Relaxed surfaces of AlV3O9 (C2/c)

Miller indices refer to the conventional cell with roughly a = 14.2 Å, b = 7.0 Å, c = 10.1 Å, beta = 125.9°. A slab's termination, or an adsorbate's site, needn't be the most stable one. Unless it was free, the lattice is the bulk crystal's, which may come from another functional.

A (001) slab (8 Al, 72 O and 24 V atoms), relaxed in r2SCAN+rVV10:
104
Lattice="7.6626 0 0 -1.5611 12.2386 0 0 0 30.3678" pbc="T T F"
O 3.062 6.596 7.414
O 0.484 0.307 7.554
O 3.084 1.678 7.722
O 5.447 0.029 7.909
Al 3.778 0.129 7.933
O 1.336 10.982 8.432
O 5.364 7.364 8.464
O 5.421 4.789 8.612
V 5.506 11.992 8.573
V 3.859 6.039 8.652
O 5.682 10.168 8.651
O 2.829 4.362 8.872
V 2.956 2.707 9.122
V 5.981 8.625 9.353
O 0.134 8.579 9.513
V 1.234 9.895 9.772
O 4.542 2.452 9.866
O 7.231 3.201 9.902
V 5.697 3.795 9.927
O 7.307 0.49 10.083
O 3.37 6.786 10.065
O 2.74 9.356 10.132
O 1.884 2.036 10.191
O 5.215 8.529 10.82
Al 0.274 1.9 11.108
O 0.663 10.826 11.124
O 5.335 4.746 11.362
Al 3.457 8.086 11.38
O 1.687 7.693 11.902
O 6.295 1.928 12.051
O 0.832 3.376 12.244
O 1.041 0.725 12.405
O 3.817 0.588 12.476
V 0.745 11.909 12.538
O -0.822 6.669 12.742
O 4.088 6.853 12.673
O 3.575 9.473 12.663
V 5.326 5.761 12.79
V 5.37 1.113 13.156
V 0.806 7.143 13.19
O 4.643 11.891 13.631
V 1.412 3.905 13.696
O 1.54 5.664 13.802
O 6.035 9.503 13.863
V 4.508 10.146 13.856
O 0.623 10.985 13.903
O 2.916 3.265 13.976
O 5.145 4.789 14.118
O 0.74 8.329 14.344
O 5.148 2.072 14.485
O 0.289 3.383 14.95
Al -0.218 9.738 15.105
Al 4.262 3.527 15.263
O 3.754 9.882 15.418
O -1.105 11.192 15.882
O 3.303 4.936 16.024
O 6.561 8.476 16.25
O 1.127 10 16.392
O 3.42 2.28 16.464
V 7.197 3.119 16.511
O 5.671 3.762 16.505
O 2.503 7.601 16.565
O 7.063 1.374 16.737
V 2.632 9.36 16.672
V 3.238 6.121 17.178
V -1.327 12.152 17.212
O 4.865 6.596 17.626
V 6.38 7.504 17.578
O 0.468 3.792 17.705
O -0.044 6.412 17.695
V 3.299 1.356 17.83
O 1.788 0.439 17.891
O 4.563 0.302 17.963
O 3.212 9.889 18.123
O 5.411 11.337 18.317
O 2.357 5.572 18.466
Al 0.586 5.179 18.988
O 6.371 8.519 19.006
O 3.381 2.439 19.244
Al 3.77 11.365 19.26
O 6.491 4.736 19.548
O 1.303 3.909 20.236
O 2.159 11.229 20.177
O 5.96 0.537 20.285
O 0.674 6.479 20.303
V 6.009 9.47 20.441
O 4.475 10.064 20.466
O -0.499 10.813 20.502
V 2.809 3.37 20.596
O 3.91 4.686 20.855
V 5.725 4.64 21.015
V 1.087 10.558 21.246
O 1.214 8.903 21.496
O 6.023 3.096 21.717
V 0.184 7.225 21.716
V 6.2 1.273 21.795
O 6.285 8.476 21.756
O 2.707 2.283 21.936
O 6.342 5.901 21.904
Al 1.827 0.897 22.434
O 0.157 0.997 22.459
O 0.959 11.587 22.646
O 5.12 0.719 22.814
O 0.981 6.669 22.954

A (100) slab (4 Al, 36 O and 12 V atoms), relaxed in r2SCAN+rVV10 with the first 22 atoms held:
52
Lattice="6.8376 0 0 0 9.7493 0 0 0 25.6791" pbc="T T F"
O 5.717 0.444 10.896
O 1.121 5.318 10.896
O 0.866 2.323 11.197
O 5.972 7.197 11.197
V 2.708 4.798 11.457
V 4.13 9.673 11.457
O 3.19 1.202 11.935
O 3.648 6.077 11.935
O 2.531 3.71 12.697
O 4.306 8.585 12.697
Al 1.709 2.007 12.84
Al 5.128 6.882 12.84
O 0.888 0.304 12.982
O 5.95 5.179 12.982
O 0.229 2.812 13.744
O 6.609 7.687 13.744
V 6.126 4.091 14.222
V 0.711 8.966 14.222
O 2.553 1.692 14.482
O 4.284 6.567 14.482
O 4.539 3.571 14.783
O 2.298 8.446 14.783
O 4.264 4.094 7.364
O 2.79 8.867 7.549
O 3.765 1.858 8.622
O 3.455 6.451 8.587
Al 2.77 0.505 8.656
V 4.507 3.461 8.773
V 2.533 7.703 8.784
O 0.834 7.256 8.95
O 1.085 0.675 9.04
O 6.17 2.692 9.027
O 5.703 5.153 9.363
V 0.013 1.526 10.039
O 3.218 9.009 10.021
O 3.42 4.008 10.101
V 6.726 6.218 10.065
V 3.307 2.671 15.614
O 0.001 4.882 15.579
V 3.432 7.363 15.64
O 6.636 9.63 15.659
O 2.284 3.737 16.317
O 4.504 8.215 16.639
O 4.253 1.633 16.729
O 2.751 6.197 16.652
V 5.952 1.187 16.896
V 1.088 5.429 16.906
Al 6.188 8.384 17.023
O 0.036 2.439 17.092
O 0.346 7.031 17.057
O 6.209 0.022 18.13
O 0.845 4.796 18.315

A (10-1) slab (10 Al, 90 O and 30 V atoms), relaxed in r2SCAN+rVV10 with the first 52 atoms held:
130
Lattice="6.8376 0 0 0 11.2513 0 0 0 39.238" pbc="T T F"
O 2.531 1.576 15.051
O 0.888 7.201 15.051
V 6.126 0.011 15.194
V 4.13 5.636 15.194
O 3.419 4.135 15.754
O 0 9.761 15.754
V 2.708 2.635 16.315
V 0.711 8.26 16.315
O 5.95 1.069 16.458
O 4.306 6.695 16.458
O 1.121 3.11 16.915
O 2.298 8.735 16.915
O 3.648 1.967 17.506
O 6.609 7.593 17.506
O 5.972 5.001 17.601
O 4.284 10.626 17.601
Al 5.128 0.95 18.163
V 0.082 3.763 18.163
Al 5.128 6.576 18.163
V 3.337 9.389 18.163
O 5.972 2.525 18.726
O 4.284 8.151 18.726
O 3.648 5.559 18.82
O 6.609 11.184 18.82
O 1.121 4.416 19.411
O 2.298 10.042 19.411
O 4.306 0.831 19.868
O 5.95 6.456 19.868
V 2.708 4.891 20.011
V 0.711 10.517 20.011
O 3.419 3.39 20.572
O 0 9.016 20.572
V 4.13 1.889 21.132
V 6.126 7.515 21.132
O 0.888 0.324 21.276
O 2.531 5.95 21.276
O 5.717 2.365 21.732
O 4.539 7.99 21.732
O 3.19 1.222 22.323
O 0.229 6.847 22.323
O 0.866 4.255 22.418
O 2.553 9.881 22.418
Al 1.709 0.205 22.98
V 6.756 3.018 22.98
Al 1.709 5.831 22.98
V 3.501 8.643 22.98
O 0.866 1.78 23.543
O 2.553 7.406 23.543
O 3.19 4.814 23.638
O 0.229 10.439 23.638
O 5.717 3.671 24.229
O 4.539 9.296 24.229
O 0.895 5.112 7.02
O 2.524 10.737 7.02
O 4.461 1.185 7.824
O 5.796 6.811 7.824
V 6.712 5.381 8.186
V 3.544 11.007 8.186
O 5.768 3.938 8.497
O 4.489 9.564 8.497
Al 5.429 2.26 8.785
Al 4.827 7.885 8.785
O 0.095 1.355 9.074
O 3.324 6.981 9.074
O 2.56 0.204 9.696
O 0.859 5.829 9.696
V 1.002 0.614 10.275
O 4.522 2.256 10.349
V 2.417 6.239 10.275
O 5.735 7.881 10.349
O 3.19 4.706 10.748
O 0.228 10.332 10.748
V 4.077 3.401 11.485
V 6.18 9.027 11.485
O 1.018 1.661 11.575
O 2.401 7.286 11.575
O 5.59 4.082 12.059
O 4.666 9.707 12.059
O 3.197 2.712 12.706
O 0.222 8.337 12.706
O 2.56 0.09 12.835
O 0.859 5.716 12.835
Al 1.705 1.668 13.326
V 6.703 4.508 13.344
Al 1.714 7.294 13.326
V 3.554 10.134 13.344
O 0.769 3.198 13.811
O 2.65 8.823 13.811
O 0.218 0.649 13.98
O 3.201 6.275 13.98
O 5.731 5.145 14.648
O 4.526 10.77 14.648
O 2.544 0.094 24.68
O 0.875 5.719 24.68
V 4.13 4.151 24.83
V 6.127 9.777 24.83
O 3.359 2.681 25.412
O 0.06 8.306 25.412
V 2.713 1.143 25.952
V 0.706 6.768 25.952
O 4.358 5.224 26.073
O 5.898 10.85 26.073
O 1.108 1.461 26.628
O 2.311 7.087 26.628
O 3.695 0.493 27.111
O 6.561 6.118 27.111
O 6.098 3.458 27.175
O 4.158 9.083 27.175
Al 5.19 4.977 27.768
Al 5.066 10.603 27.768
V 0.137 2.229 27.852
V 3.282 7.855 27.852
O 3.72 4.025 28.294
O 6.536 9.651 28.294
O 5.899 1.063 28.586
O 4.358 6.688 28.586
O 1.15 2.87 29.017
O 2.269 8.496 29.017
O 5.948 4.96 29.474
O 4.308 10.585 29.474
V 2.799 3.474 29.604
V 0.62 9.1 29.604
V 4.815 0.811 30.141
V 5.442 6.436 30.141
O 3.593 2.082 30.342
O 6.663 7.708 30.342
O 2.554 4.646 30.626
O 0.865 10.272 30.626
O 5.592 0.606 31.487
O 4.665 6.232 31.487
